Relaxed crystal structures

SiC (F-43m), relaxed in r2SCAN+rVV10:
{"group": "F-43m", "cell": {"a": 4.352}, "sites": [["Si", "4a", 0, 0, 0], ["C", "4c", 0.25, 0.25, 0.25]]}

Be2Si2C3 (I-4m2), relaxed in r2SCAN+rVV10:
{"group": "I-4m2", "cell": {"a": 3.029, "c": 13.324}, "sites": [["C", "2a", 0, 0, 0], ["C", "4e", 0, 0, 0.3301], ["Si", "4f", 0, 0.5, 0.082], ["Be", "2c", 0, 0.5, 0.25], ["Be", "2d", 0, 0.5, 0.75]]}

Si3BC3P (R3m), relaxed in r2SCAN+rVV10:
{"group": "R3m", "cell": {"a": 3.106, "c": 30.568}, "sites": [["P", "3a", 0, 0, 0], ["C", "3a", 0, 0, 0.0609], ["Si", "3a", 0, 0, 0.7484], ["C", "3a", 0, 0, 0.8095], ["Si", "3a", 0, 0, 0.4971], ["C", "3a", 0, 0, 0.5582], ["Si", "3a", 0, 0, 0.2459], ["B", "3a", 0, 0, 0.3124]]}

Si4BC4P (R3m), relaxed in r2SCAN+rVV10:
{"group": "R3m", "cell": {"a": 3.1, "c": 38.105}, "sites": [["P", "3a", 0, 0, 0], ["C", "3a", 0, 0, 0.0489], ["Si", "3a", 0, 0, 0.3989], ["C", "3a", 0, 0, 0.448], ["Si", "3a", 0, 0, 0.7981], ["C", "3a", 0, 0, 0.8472], ["Si", "3a", 0, 0, 0.1973], ["C", "3a", 0, 0, 0.2464], ["Si", "3a", 0, 0, 0.5965], ["B", "3a", 0, 0, 0.6499]]}

AlSi8C8N (P3m1), relaxed in r2SCAN+rVV10:
{"group": "P3m1", "cell": {"a": 3.078, "c": 22.65}, "sites": [["Al", "1a", 0, 0, 0.0004], ["C", "1a", 0, 0, 0.0864], ["Si", "1c", "2/3", "1/3", 0.1133], ["C", "1c", "2/3", "1/3", 0.1971], ["Si", "1b", "1/3", "2/3", 0.2244], ["C", "1b", "1/3", "2/3", 0.3081], ["Si", "1a", 0, 0, 0.3353], ["C", "1a", 0, 0, 0.419], ["Si", "1c", "2/3", "1/3", 0.4463], ["C", "1c", "2/3", "1/3", 0.53], ["Si", "1b", "1/3", "2/3", 0.5572], ["C", "1b", "1/3", "2/3", 0.6409], ["Si", "1a", 0, 0, 0.6682], ["C", "1a", 0, 0, 0.7519], ["Si", "1c", "2/3", "1/3", 0.7791], ["C", "1c", "2/3", "1/3", 0.8629], ["Si", "1b", "1/3", "2/3", 0.89], ["N", "1b", "1/3", "2/3", 0.968]]}

Si8BC8P (P3m1), relaxed in r2SCAN+rVV10:
{"group": "P3m1", "cell": {"a": 3.09, "c": 22.753}, "sites": [["P", "1a", 0, 0, 0.0001], ["C", "1a", 0, 0, 0.0822], ["Si", "1c", "2/3", "1/3", 0.1099], ["C", "1c", "2/3", "1/3", 0.1924], ["Si", "1b", "1/3", "2/3", 0.2202], ["C", "1b", "1/3", "2/3", 0.3028], ["Si", "1a", 0, 0, 0.3306], ["C", "1a", 0, 0, 0.4131], ["Si", "1c", "2/3", "1/3", 0.4409], ["C", "1c", "2/3", "1/3", 0.5235], ["Si", "1b", "1/3", "2/3", 0.5513], ["C", "1b", "1/3", "2/3", 0.6338], ["Si", "1a", 0, 0, 0.6616], ["C", "1a", 0, 0, 0.7442], ["Si", "1c", "2/3", "1/3", 0.772], ["C", "1c", "2/3", "1/3", 0.8545], ["Si", "1b", "1/3", "2/3", 0.8825], ["B", "1b", "1/3", "2/3", 0.9721]]}
